Relaxed structures: amorphous Ti29Ga21Pb19Te31 oxide

A learned potential made each cell by melting and quenching, and DFT then relaxed it at 0 K.

A cell of the glass, with its volume free (Ga8O63Pb7Te11Ti11), relaxed in r2SCAN+rVV10:
100
Lattice="11.4851 0 0 0 11.4851 0 0 0 11.4851" pbc="T T T"
O 3.735 6.825 0.117
O 0.412 8.099 0.087
O 10.333 10.773 0.107
O 3.212 0.044 0.266
Ti 8.8 0.107 0.421
O 1.499 5.157 0.429
Te 8.611 3.229 0.53
Pb 4.65 4.632 0.8
Ga 0.063 2.586 0.996
Te 1.946 8.66 1.045
O 6.09 8.336 1.141
Pb 5.299 10.553 1.348
Ga 2.634 1.409 1.416
O 9.797 1.783 1.357
O 0.837 1.085 2.018
O 8.102 10.992 2.012
O 3.637 2.81 2.07
Te 7.631 7.698 2.161
Ga 1.454 5.405 2.284
O 1.744 7.302 2.33
O 1.22 9.891 2.338
O 0.529 3.693 2.449
O 3.729 9.195 2.61
O 3.383 0.307 2.877
O 6.657 6.255 2.881
O 5.882 3.782 3.148
O 9.014 4.099 3.055
O 3.129 5.183 3.08
Te 11.163 0.144 3.197
O 7.091 8.942 3.456
O 11.47 5.769 3.553
Ti 4.162 3.7 3.706
O 9.04 7.066 3.728
Ti 2.635 10.201 3.651
Ti 10.655 3.743 3.752
Ga 7.386 4.707 3.758
Te 10.847 7.559 3.762
Ti 7.541 10.771 3.806
O 6.377 0.664 3.96
Pb 4.194 7.173 3.992
O 10.726 1.783 4.09
Ga 4.591 0.849 4.209
O 1.024 11.254 4.482
O 9.04 11.09 4.727
O 3.784 2.337 4.841
O 2.314 8.728 4.915
O 4.072 10.77 5.086
O 4.528 4.982 5.301
O 11.072 3.809 5.473
O 7.736 4.411 5.501
O 11.073 7.605 5.603
O 6.81 10.044 5.749
Pb 1.162 1.948 5.954
Pb 8.678 1.559 6.104
O 5.041 8.082 6.474
O 2.248 4.106 6.626
O 7.793 7.338 6.56
Ti 4.745 9.924 6.581
Te 1.517 8.922 6.663
Te 8.337 9.434 6.699
Ga 8.127 5.517 6.832
Pb 0.291 5.536 6.854
O 10.735 0.944 7
Te 3.918 4.789 7.077
O 2 7.264 7.301
O 3.057 9.801 7.371
O 4.811 3.174 7.487
O 8.355 11.202 7.649
Ti 6.204 7.512 7.758
O 9.517 4.996 7.914
O 5.346 10.871 7.99
O 6.678 5.631 8.089
O 7.259 9.053 8.287
O 6.906 1.598 8.498
O 11.036 10.102 8.717
Te 10.844 0.49 8.837
O 1.204 0.859 8.9
O 11.469 3.205 9.006
Ti 6.95 11.293 8.988
Ti 5.294 2.308 9.072
O 5.136 7.514 9.182
O 3.484 1.788 9.445
O 2.444 4.434 9.509
Ti 10.274 4.43 9.5
Ga 1.748 2.598 9.655
Ga 6.813 5.065 9.83
O 11.366 5.889 9.756
Te 3.718 11.187 9.949
O 5.434 0.543 10.22
O 5.614 3.683 10.185
O 8.431 4.291 10.232
Te 1.757 6.025 10.29
Pb 10.075 8.882 10.406
O 7.828 10.719 10.527
O 4.62 9.568 10.836
O 8.129 1.726 11.009
Ti 5.183 7.69 11.024
O 6.447 6.252 11.153
O 1.577 2.314 11.481
O 10.399 3.756 11.462

A cell of the glass, with its volume free (Ga8O65Pb7Te12Ti11), relaxed in r2SCAN+rVV10:
103
Lattice="11.5432 0 0 0 11.5432 0 0 0 11.5432" pbc="T T T"
O 0.508 3.125 0.013
O 0.605 10.134 0.262
Pb 2.914 2.593 0.521
Ga 6.532 9.305 0.548
Te 6.759 1.269 0.644
O 10.018 4.651 0.822
Ti 0.463 5.002 0.826
O 2.264 4.783 0.963
O 7.382 3.521 1.093
O 8.188 8.793 1.141
O 9.879 2.059 1.243
Ga 3.831 10.297 1.327
O 5.324 5.459 1.464
O 4.016 0.548 1.627
Pb 3.3 6.664 1.61
O 7.984 5.975 1.739
O 5.229 9.217 1.829
O 10.158 10.854 1.827
O 1.068 0.931 1.926
O 0.308 6.428 2.032
Ti 0.573 10.738 2.065
Te 8.802 4.233 2.199
Ga 11.277 2.113 2.479
Te 8.886 7.629 2.499
O 2.386 10.242 2.558
O 0.4 3.807 2.793
O 3.024 2.607 2.941
Ga 6.211 6.04 2.998
O 7.674 11.185 3.128
Ti 3.044 0.771 3.306
O 7.239 7.605 3.439
O 4.686 6.997 3.61
Ti 9.346 11.037 3.554
O 2.359 5.65 3.713
O 9.691 5.761 3.773
Ti 0.026 5.893 3.79
O 11.522 10.241 3.783
O 10.477 1.246 3.897
Ga 1.983 3.793 3.955
O 7.153 4.84 4.071
Pb 5.796 9.321 4.222
O 9.111 9.111 4.252
O 4.402 0.334 4.4
Te 6.302 1.369 4.52
O 1.733 0.489 4.622
O 8.127 2.029 4.561
Pb 1.769 9.076 4.831
O 0.15 7.31 4.864
Ti 3.65 6.217 4.983
O 0.486 4.627 5.19
O 4.588 4.784 5.187
Ti 0.109 -0.001 5.334
Ti 8.313 5.24 5.468
O 9.595 11.31 5.545
O 2.493 2.977 5.575
O 6.645 11.417 5.638
Ti 9.549 2.084 5.691
O 9.481 3.9 5.897
O 4.315 7.762 6.014
O 8.79 6.957 6.052
Te 9.699 8.612 6.052
O 5.903 2.296 6.157
O 11.431 1.705 6.314
O 0.526 10.199 6.356
Ga 5.582 4.063 6.505
O 2.382 6.073 6.506
O 3.372 10.169 6.705
O 7.1 5.019 6.837
Ti 1.454 2.484 6.865
Te 0.578 5.666 6.901
Ga 8.059 11.254 6.87
O 8.275 9.396 7.009
O 8.753 1.48 7.238
Te 3.996 0.296 7.315
Te 3.866 8.377 7.733
O 2.365 1.146 7.818
O 1.033 4.021 7.831
O 5.571 9.085 7.942
O 4.555 3.791 8.044
O 1.188 6.955 8.529
O 7.079 11.47 8.511
O 4.707 6.55 8.558
Pb 7.194 2.168 8.767
Pb 7.345 7.038 8.829
O 9.953 7.315 8.94
Te 3.58 5.086 8.996
O 4.276 11.261 9.109
O 1.326 9.674 9.16
Ga 5.952 10.316 9.42
Te 11.54 7.525 9.874
O 6.984 5.284 10.391
O 6.463 8.767 10.355
O 10.978 0.851 10.485
Te 1.88 10.803 10.459
O 4.305 4.626 10.656
O 0.244 5.838 10.741
O 8.173 1.274 10.913
Te 10.34 2.541 10.985
Pb 9.7 10.651 11.13
O 5.644 2.433 11.188
O 3.248 9.699 11.224
O 6.198 11.103 11.379
Ti 6.03 4.468 11.538

A cell of the glass, with its volume free (Ga8O65Pb7Te12Ti11), relaxed in r2SCAN+rVV10:
103
Lattice="11.5644 0 0 0 11.5644 0 0 0 11.5644" pbc="T T T"
O 8.769 3.707 0.102
Pb 1.305 7.603 0.094
O 7.365 1.274 0.335
O 5.343 10.497 0.384
O 5.765 3.785 0.513
O 10.324 6.152 0.588
O 0.999 10.085 0.615
O 0.177 0.896 0.687
Pb 1.164 3.21 0.709
O 9.678 10.479 0.83
O 3.023 0.522 0.882
Pb 8.787 8.041 0.906
Te 4.636 8.483 1.032
O 7.41 5.934 1.125
Te 6.877 11.185 1.225
O 3.272 7.111 1.407
Ti 11.272 10.892 1.52
O 1.151 5.469 1.628
Te 9.038 2.683 1.731
O 3.393 3.931 1.724
Te 5.17 3.519 2.269
O 3.714 9.532 2.313
O 5.608 0.515 2.444
O 10.508 3.764 2.405
Ga 2.864 5.612 2.392
Ti 11.099 6.155 2.438
O 0.166 7.805 2.419
Ga 3.848 11.4 2.409
O 7.719 3.466 2.777
O 5.334 5.32 2.797
O 9.274 6.691 2.94
O 6.877 7.973 2.856
Te 7.35 6.195 3.049
O 11.249 10.39 3.294
O 8.82 0.571 3.773
O 2.891 0.205 3.927
O 11.395 1.522 4.123
O 1.731 3.169 4.149
Ga 11.362 3.424 4.108
O 0.033 5.419 4.105
O 2.941 5.704 4.226
Pb 1.138 8.894 4.189
Ga 10.447 11.497 4.58
Ga 1.555 1.122 4.746
O 4.416 3.317 5.008
Te 7.519 11.29 4.991
Pb 6.961 3.531 5.35
Te 2.817 4.205 5.378
O 10.779 7.844 5.497
O 10.524 3.806 5.74
O 9.185 10.528 5.688
O 0.503 11.078 5.651
O 7.218 1.382 5.821
Ga 10.93 5.712 5.801
O 9.025 6.01 5.95
Te 8.986 7.968 5.977
Pb 4.332 0.681 6.409
O 2.19 1.715 6.386
O 6.643 10.552 6.814
O 0.643 5.842 7.122
O 8.16 3.744 7.324
O 2.866 10.434 7.284
Ti 1.024 10.679 7.384
Te 10.021 2.774 7.532
O 6.819 6.147 7.471
O 9.232 7.558 7.841
Ti 8.39 5.493 7.945
O 0.359 3.105 8.034
O 0.308 9.151 7.999
O 4.133 6.144 8.245
O 0.63 0.57 8.322
O 3.805 1.804 8.32
Ti 1.92 1.983 8.332
O 10.178 4.597 8.289
O 2.418 4.009 8.396
O 8.671 10.186 8.548
Ti 6.799 10.407 8.569
Ti 0.625 4.968 8.684
Ga 5.767 6.937 8.735
Ga 10.719 8.064 8.844
O 5.991 8.703 8.818
Te 3.572 9.523 9.042
O 4.846 10.901 9.133
O 6.945 0.778 9.164
O 9.399 2.235 9.359
Te 3.633 4.909 9.56
O 11.156 6.447 9.599
O 6.733 3.521 9.81
O 8.363 5.683 9.875
O 2.253 10.6 9.861
O 2.074 5.826 10.05
Ti 7.752 2.079 10.086
Pb 4.665 1.353 10.322
O 2.014 1.76 10.279
Te 9.409 10.651 10.277
O 5.724 6.127 10.427
O 10.169 8.903 10.397
O 11.504 4.094 10.53
Ti 10.101 5.172 10.677
O 7.641 10.247 10.864
O 3.633 8.681 10.993
Ti 6.912 4.939 11.121
Ti 1.727 0.161 11.301

A cell of the glass, with its volume free (Ga8O65Pb7Te12Ti11), relaxed in r2SCAN+rVV10:
103
Lattice="11.4953 0 0 0 11.4953 0 0 0 11.4953" pbc="T T T"
Te 10.034 2.952 0.002
Te 2.123 2.742 0.07
Pb 2.356 7.936 0.24
O 9.837 7.416 0.331
O 8.976 4.453 0.558
O 0.209 3.46 0.74
O 3.529 4.533 0.726
Te 10.221 9.186 0.889
O 0.693 0.087 1.071
O 9.617 1.908 1.477
O 6.236 5.088 1.517
Pb 6.049 7.427 1.961
Ti 4.626 4.495 2.164
O 0.122 8.062 2.168
Te 7.474 2.544 2.268
Pb 9.992 6.049 2.296
O 2.847 8.809 2.255
O 5.169 10.242 2.447
O 7.532 0.67 2.524
O 5.528 2.701 2.714
Te 0.116 0.454 2.827
O 8.438 7.603 2.875
O 4.224 6.063 2.998
O 1.517 1.592 3.223
Te 3.63 9.891 3.507
Ga 6.476 11.02 3.465
O 3.34 3.405 3.591
O 1.023 10.495 3.639
Ti 0.279 8.723 3.823
Te 1.455 3.678 3.898
O 10.092 9.741 3.98
O 8.164 2.928 4.051
O 4.432 8.363 4.341
Ga 3.284 6.79 4.445
Ti 8.81 8.553 4.382
O 7.31 9.681 4.409
Ga 4.718 2.402 4.467
O 1.888 5.504 4.563
O 10.639 7.359 4.558
O 5.624 0.693 4.689
O 1.69 7.921 4.812
O 11.064 4.764 4.98
O 5.492 3.976 5.119
Pb 8.651 0.793 5.286
O 7.923 5.805 5.269
Ga 7.381 3.912 5.488
O 1.33 3.023 5.649
Ti 0.376 6.372 5.581
O 10.412 1.8 6.132
O 4.108 6.407 6.122
O 4.005 1.765 6.213
O 4.451 10.285 6.242
O 8.716 8.203 6.314
Pb 5.775 8.338 6.341
O 7.317 2.202 6.448
Ti 10.883 3.516 6.386
Ga 4.915 4.793 6.716
O 0.092 8.971 6.702
Te 5.236 0.421 6.758
O 9.036 4.105 6.86
Te 8.588 6.069 7.032
O 10.5 6.253 6.988
Te 1.653 9.95 7.127
O 1.454 6.273 7.192
O 6.629 4.603 7.342
Ga 9.905 9.031 7.506
O 9.472 10.843 7.619
Ti 3.101 6.731 7.949
Pb 2.321 2.553 8.005
O 0.072 3.66 8.031
O 3.636 4.586 8.048
O 2.662 8.632 7.968
Ti 7.503 2.986 8.189
Te 10.404 0.808 8.434
O 4.911 7.221 8.363
O 3.861 0.174 8.479
O 0.913 10.687 8.685
O 8.824 1.729 8.779
O 6.045 2.121 8.756
O 9.76 8 9.001
Pb 0.197 5.702 9.123
O 6.964 8.488 9.355
O 8.004 4.235 9.568
O 2.746 6.376 9.694
Te 4.354 10.42 9.849
Ti 5.736 7.188 10.019
Ga 3.682 4.707 10.117
O 10.565 0.158 10.237
O 1.806 4.047 10.232
O 5.467 5.26 10.244
O 3.816 2.73 10.35
Ti 8.476 8.084 10.282
O 1.469 1.377 10.365
Ga 5.461 1.91 10.473
O 2.696 10.245 10.747
Ti 0.83 11.113 10.685
O 5.137 0.172 11.003
O 7.383 6.662 11.029
Ti 7.141 4.677 11.074
O 0.182 9.352 11.17
O 8.721 9.639 11.199
O 4.754 7.964 11.298
O 6.595 2.898 11.491

A cell of the glass, with its volume free (Ga8O64Pb8Te11Ti11), relaxed in r2SCAN+rVV10:
102
Lattice="11.5089 0 0 0 11.5089 0 0 0 11.5089" pbc="T T T"
O 10.646 6.01 0.046
O 7.121 8.485 0.022
O 0.923 8.049 0.059
Te 0.614 9.952 0.31
Ti 6.83 10.412 0.376
Ti 3.868 10.554 0.508
Ga 2.195 1.507 0.599
Pb 5.884 1.978 0.645
Pb 8.446 6.179 0.895
O 0.418 0.823 0.968
O 2.936 3.133 1.226
O 0.304 3.513 1.219
O 9.948 8.19 1.191
O 1.492 5.766 1.378
O 3.552 9.02 1.411
Ti 0.113 6.981 1.482
O 5.559 11.157 1.474
O 2.896 0.213 1.842
O 7.935 10.242 1.85
Te 1.697 3.944 2.42
Ti 9.121 9.046 2.519
O 10.559 10.61 2.545
Ti 11.318 0.803 2.695
O 10.505 5.979 2.791
O 6.648 2.571 2.883
O 0.619 8.231 2.85
O 6.369 5.376 3.006
O 8.029 7.602 3.041
Ga 3.825 8.858 3.19
O 9.79 1.74 3.344
O 1.315 2.078 3.273
Te 5.26 3.739 3.475
O 5.581 8.421 3.534
Ti 2.852 0.625 3.686
O 1.025 11.25 3.759
O 4.135 1.879 3.928
Ti 0.16 9.607 3.912
O 4.062 10.648 3.856
Pb 6.365 10.748 3.866
Ti 6.565 6.893 4.006
Te 8.471 2.695 4.34
O 9.777 9.222 4.3
Te 10.045 5.611 4.569
O 2.691 8.708 4.619
O 0.213 4.542 4.717
O 7.606 1.291 5.233
O 5.819 3.709 5.234
O 4.755 6.469 5.15
O 7.541 6.378 5.497
O 10.597 7.016 5.585
O 2.707 0.177 5.723
O 2.647 3.446 5.781
O 0.24 9.454 5.801
Ti 3.509 10.006 5.829
Te 0.827 3.124 5.964
O 9.467 2.822 6.052
Pb 1.491 7.344 6.183
Ti 9.841 9.644 6.164
O 5.297 10.208 6.232
O 9.801 11.381 6.196
Pb 4.415 1.912 6.366
O 7.934 9.068 6.361
Te 4.951 5.596 6.776
Ga 8.72 1.187 6.883
Ga 7.708 7.323 7.072
O 2.767 9.151 7.234
O 0.692 4.407 7.371
Ga 6.698 10.056 7.373
O 5.902 7.032 7.647
O 3.26 6.035 7.695
O 7.242 0.236 7.774
Pb 1.273 10.838 7.864
O 0.2 1.693 8.007
O 10.051 9.447 8.018
Pb 9.48 4.276 8.144
O 7.124 4.332 8.19
O 9.119 6.887 8.186
O 3.45 0.38 8.377
Ga 2.219 4.586 8.429
O 3.402 3.227 8.517
O 8.902 1.946 8.647
O 0.393 7.557 8.629
O 7.011 9.006 8.903
Ga 7.308 1.261 9.336
Te 10.221 8.102 9.293
Ti 3.707 1.672 9.461
O 5.672 2.155 9.492
Te 11.277 1.704 9.814
Te 6.21 4.462 9.793
Pb 2.348 7.488 9.855
O 10.916 3.549 10.039
O 1.735 5.266 10.072
Te 5.95 8.02 10.113
O 6.982 6.298 10.231
O 11.169 10.111 10.234
O 1.661 1.896 10.292
O 5.208 9.968 10.79
O 2.259 10.382 10.934
O 7.407 0.387 10.973
O 7.434 3.738 10.98
O 3.87 0.993 11.214
Ga 0.375 4.687 11.225

A cell of the glass, with its volume free (Ga8O65Pb7Te12Ti11), relaxed in r2SCAN+rVV10:
103
Lattice="11.342 0 0 0 11.342 0 0 0 11.342" pbc="T T T"
Ti 3.275 3.729 0.14
Ti 10.02 6.823 0.083
O 8.142 7.313 0.212
O 3.641 9.343 0.396
O 0.454 6.571 0.721
Te 1.824 9.967 0.78
O 5.851 5.968 0.938
O 5.052 3.078 1.031
O 3.124 5.535 0.959
O 0.074 1.88 1.084
Pb 9.055 1.995 1.242
Ga 6.487 4.24 1.24
O 10.164 8.491 1.343
O 6.06 10.826 1.305
O 9.403 11.019 1.388
O 2.602 0.25 1.562
O 9.666 5.564 1.633
O 2.565 2.899 1.677
Te 4.435 6.888 1.79
O 1.901 8.671 2.263
Te 1.318 1.542 2.386
Te 11.235 4.883 2.456
Ga 0.186 8.026 2.537
O 6.132 7.988 2.599
Pb 4.718 1.592 2.811
Ti 6.377 9.771 2.761
O 0.431 11.046 2.838
O 7.346 4.454 2.851
Ti 10.043 10.708 3.173
O 6.985 1.614 3.3
O 4.279 5.89 3.343
Pb 8.13 6.7 3.284
O 7.994 10.136 3.448
O 0.238 6.432 3.492
O 9.594 1.175 3.558
O 10.28 4.073 3.862
O 10.581 8.96 3.914
Ga 7.174 3.222 4.249
O 5.408 10.368 4.188
Ga 7.939 0.477 4.492
O 5.396 3.573 4.682
Ga 5.191 5.447 4.858
O 2.882 1.548 5.169
O 6.88 6.025 5.252
Pb 2.495 7.807 5.334
O 9.582 10.863 5.308
Pb 10.408 2.308 5.413
O 4.795 8.057 5.379
O 2.926 10.089 5.476
O 8.197 2.553 5.67
Ti 10.053 9.139 5.728
O 9.1 7.516 5.85
O 6.823 0.358 5.979
Te 5.349 9.716 6.035
O 3.825 5.373 6.092
Te 2.013 0.212 6.154
O 0.382 8.909 6.415
Pb 10.738 5.8 6.456
Pb 4.253 2.775 6.623
O 7.044 8.915 6.639
Ti 7.536 6.79 6.832
Ti 7.551 1.276 7.438
O 8.621 5.496 7.425
O 3.211 0.442 7.616
O 2.252 3.64 7.66
O 3.113 7.558 7.651
O 5.774 6.433 7.806
O 9.686 9.479 7.765
O 9.309 1.307 7.884
Te 3.96 5.893 7.972
O 10.858 4.022 8.195
O 0.042 6.949 8.251
O 6.583 2.545 8.363
Ga 7.92 9.513 8.361
O 7.005 11.124 8.492
O 0.909 1.492 8.626
Te 0.038 8.769 8.559
O 7.81 7.7 8.775
Ti 1.22 3.424 9.001
Te 9.189 4.002 9.167
Ga 10.556 1.129 9.263
Ti 2.835 0.946 9.44
Te 3.698 8.684 9.86
O 4.632 1.206 9.956
Ti 5.934 2.737 10.115
O 4.562 3.921 10.061
O 3.86 6.807 10.139
O 1.801 4.747 10.246
O 9.742 5.465 10.213
Te 6.847 6.855 10.246
O 10.318 8.33 10.199
O 2.32 10.806 10.182
O 10.577 10.951 10.248
O 10.068 2.654 10.275
O 1.826 8.195 10.331
O 2.326 2.452 10.4
O 5.793 8.399 10.526
O 7.979 9.973 10.505
Te 6.238 10.966 10.662
O 7.089 1.263 10.93
O 7.262 3.852 10.935
Ga 1.981 6.401 10.989
Ti 9.638 9.858 11.317
